Relaxed structures from a DFT study of 4H-SiC (P63mc) with Ga on 1.56% of the Si sites (7.6×10²⁰ cm⁻³); periodic array of neutral dopants, site beside 4 C (hexagonal), at the undoped r2SCAN lattice

They can include metastable forms, forms that only their symmetry keeps from distorting, and reference structures, such as a clean host or a free molecule. Many lattices were held, and may come from another functional.

A doped cell (64 C, 1 Ga and 63 Si atoms), relaxed in r2SCAN on the undoped crystal's lattice:
128
Lattice="0 0 10.0772 12.3113 0 0 -6.1556 10.6619 0" pbc="T T T"
Ga 0 0 0.014
Si 4.616 2.665 0
Si 7.695 2.665 0
Si -3.075 5.332 0.002
Si 3.075 5.332 0.002
Si 6.156 5.331 0
Si 0 10.659 0.002
C 3.076 -0.001 1.889
C 6.156 -0.001 1.889
C 9.235 -0.001 1.889
C -1.537 2.665 1.889
C 1.537 2.665 1.889
C 4.617 2.665 1.889
C 7.695 2.665 1.889
C -3.077 5.331 1.889
C 0 5.331 1.885
C 3.077 5.331 1.889
C 6.156 5.331 1.889
C -4.617 7.998 1.889
C -1.539 7.996 1.885
C 1.539 7.996 1.885
C 4.617 7.998 1.889
C 0 0 2.003
Si 0 1.771 2.537
Si 3.076 1.776 2.519
Si 6.156 1.777 2.519
Si 9.236 1.776 2.519
Si -1.538 4.441 2.518
Si 1.538 4.441 2.518
Si 4.617 4.443 2.519
Si 7.695 4.443 2.519
Si -3.079 7.109 2.518
Si 0 7.108 2.518
Si 3.079 7.109 2.518
Si 6.156 7.11 2.519
Si -4.622 9.776 2.537
Si -1.54 9.774 2.518
Si 1.54 9.774 2.518
Si 4.622 9.776 2.537
C 0 1.788 4.431
C 3.078 1.777 4.414
C 6.156 1.777 4.414
C 9.234 1.777 4.414
C -1.539 4.445 4.411
C 1.539 4.445 4.411
C 4.617 4.442 4.414
C 7.694 4.442 4.414
C -3.076 7.106 4.411
C 0 7.108 4.412
C 3.076 7.106 4.411
C 6.156 7.108 4.414
C -4.607 9.768 4.431
C -1.536 9.772 4.411
C 1.536 9.772 4.411
C 4.607 9.768 4.431
Si 0 0 5.044
Si 6.156 0 5.036
Si -1.539 2.67 5.04
Si 1.539 2.67 5.04
Si 4.616 2.665 5.038
Si 7.696 2.665 5.038
Si -3.078 5.331 5.036
Si 0 5.331 5.036
Si 3.078 5.331 5.036
Si 6.156 5.332 5.038
Si -4.613 7.995 5.04
Si -1.539 7.996 5.036
Si 1.539 7.996 5.036
Si 4.613 7.995 5.04
Si -3.074 10.66 5.04
Si 3.074 10.66 5.04
C 0 0 6.936
C 6.156 0 6.924
C -1.541 2.673 6.921
C 1.541 2.673 6.921
C 4.617 2.666 6.927
C 7.694 2.666 6.927
C -3.077 5.331 6.924
C 0 5.332 6.924
C 3.077 5.331 6.924
C 6.156 5.331 6.927
C -4.611 7.991 6.921
C -1.538 7.996 6.924
C 1.538 7.996 6.924
C 4.611 7.991 6.921
C -3.07 10.66 6.921
C 3.07 10.66 6.921
Si 1.552 0.896 7.561
Si 4.618 0.888 7.561
Si 7.693 0.888 7.561
Si 10.76 0.896 7.561
Si 0 3.553 7.557
Si 3.078 3.555 7.561
Si 6.156 3.554 7.559
Si 9.233 3.555 7.561
Si -1.539 6.219 7.557
Si 1.539 6.219 7.557
Si 4.616 6.218 7.561
Si 7.696 6.218 7.561
Si -3.079 8.886 7.557
Si 0 8.885 7.557
Si 3.079 8.886 7.557
Si 6.156 8.87 7.561
C 1.63 0.941 9.414
C 10.681 0.941 9.414
C 6.156 8.78 9.414
C 4.631 0.888 9.454
C 7.681 0.888 9.454
C 0 3.553 9.451
C 3.084 3.566 9.454
C 6.156 3.554 9.453
C 9.227 3.566 9.454
C -1.538 6.22 9.451
C 1.538 6.22 9.451
C 4.609 6.208 9.454
C 7.702 6.208 9.454
C -3.078 8.885 9.451
C 0 8.884 9.451
C 3.078 8.885 9.451
Si 3.082 0.007 10.074
Si 9.23 0.007 10.074
Si 1.547 2.665 10.074
Si 10.765 2.665 10.074
Si 0 5.329 10.075
Si -1.54 7.997 10.075
Si 1.54 7.997 10.075
Si 4.621 7.99 10.074
Si 7.69 7.99 10.074

A doped cell (64 C, 1 Ga and 63 Si atoms), relaxed in r2SCAN on the undoped crystal's lattice:
128
Lattice="0 0 10.0772 12.3113 0 0 -6.1556 10.6619 0" pbc="T T T"
Si 0.012 0.007 0.002
Si 3.079 0.002 0.001
Si 6.154 0.002 0.001
Si 9.222 0.007 0.002
Si 1.541 2.666 0.001
Si 7.693 2.666 0.001
Si 10.772 2.662 0.003
Si -3.078 5.331 0
Si 0 5.331 0
Si 3.079 5.329 0.001
Si 6.155 5.329 0.001
Si -1.539 7.997 0
Si 1.542 7.998 0.003
Si 4.617 7.983 0.002
Si 7.692 7.998 0.003
C 3.092 0.001 1.888
C 6.142 0.001 1.888
C 0.09 0.052 1.85
C 9.143 0.052 1.85
C -1.539 2.665 1.89
C 1.546 2.677 1.888
C 4.617 2.665 1.886
C 7.687 2.677 1.888
C -3.077 5.331 1.888
C -0.001 5.331 1.888
C 3.071 5.318 1.888
C 6.162 5.318 1.888
C 4.617 7.892 1.85
C -4.617 7.997 1.89
C -1.539 7.995 1.888
C 1.539 7.997 1.89
Si 0.01 1.776 2.516
Si 3.078 1.777 2.518
Si 6.155 1.777 2.518
Si 9.224 1.776 2.516
Si -1.539 4.441 2.52
Si 1.537 4.443 2.52
Si 4.617 4.442 2.518
Si 7.696 4.443 2.52
Si -3.079 7.109 2.52
Si 0.001 7.109 2.52
Si 3.084 7.1 2.516
Si 6.15 7.1 2.516
Si -4.613 9.782 2.516
Si -1.539 9.771 2.52
Si 1.535 9.782 2.516
Ga 4.617 9.773 2.53
C 0 1.775 4.414
C 3.078 1.777 4.413
C 6.156 1.777 4.413
C 9.233 1.775 4.414
C -1.539 4.443 4.414
C 1.538 4.443 4.413
C 4.617 4.442 4.413
C 7.696 4.443 4.413
C -3.078 7.108 4.414
C 0 7.108 4.414
C 3.08 7.109 4.414
C 6.154 7.109 4.414
C -4.618 9.775 4.414
C -1.539 9.772 4.413
C 1.54 9.775 4.414
C 4.617 9.773 4.523
Si 3.076 -0.001 5.036
Si 6.157 -0.001 5.036
Si 1.537 2.665 5.036
Si 4.617 2.665 5.036
Si 7.696 2.665 5.036
Si 10.772 2.662 5.036
Si -3.078 5.331 5.039
Si 0 5.331 5.039
Si 3.078 5.333 5.036
Si 6.156 5.333 5.036
Si -1.539 7.997 5.039
Si 1.542 7.998 5.036
Si 7.692 7.998 5.036
Si 4.617 8.003 5.056
Si 3.084 10.658 5.056
Si 6.15 10.658 5.056
C 0.01 0.006 6.944
C 3.08 -0.001 6.923
C 6.153 -0.001 6.923
C 9.224 0.006 6.944
C -1.539 2.665 6.927
C 1.539 2.668 6.923
C 4.617 2.665 6.924
C 7.694 2.668 6.923
C -3.078 5.331 6.927
C 0 5.331 6.927
C 3.076 5.329 6.923
C 6.157 5.329 6.923
C -4.617 7.997 6.927
C -1.539 7.996 6.927
C 1.54 7.997 6.927
C 4.617 7.985 6.944
Si 1.546 0.893 7.559
Si 4.617 0.888 7.555
Si 7.687 0.893 7.559
Si 10.772 0.888 7.565
Si 0 3.553 7.558
Si 3.078 3.554 7.555
Si 6.156 3.554 7.555
Si 9.234 3.553 7.558
Si -1.539 6.219 7.558
Si 1.539 6.22 7.558
Si 4.617 6.211 7.559
Si 7.694 6.22 7.558
Si -3.078 8.885 7.558
Si 0.001 8.885 7.558
Si 3.078 8.885 7.565
Si 6.155 8.885 7.565
C 1.552 0.896 9.441
C 4.617 0.889 9.448
C 7.682 0.896 9.441
C 3.079 3.554 9.448
C 6.155 3.554 9.448
C 4.617 6.205 9.441
C 10.772 0.889 9.457
C 0 3.554 9.452
C 9.233 3.554 9.452
C -1.539 6.219 9.453
C 1.539 6.219 9.452
C 7.694 6.219 9.452
C -3.078 8.885 9.452
C 0 8.885 9.452
C 3.077 8.885 9.457
C 6.156 8.885 9.457
Si 4.617 2.665 10.076
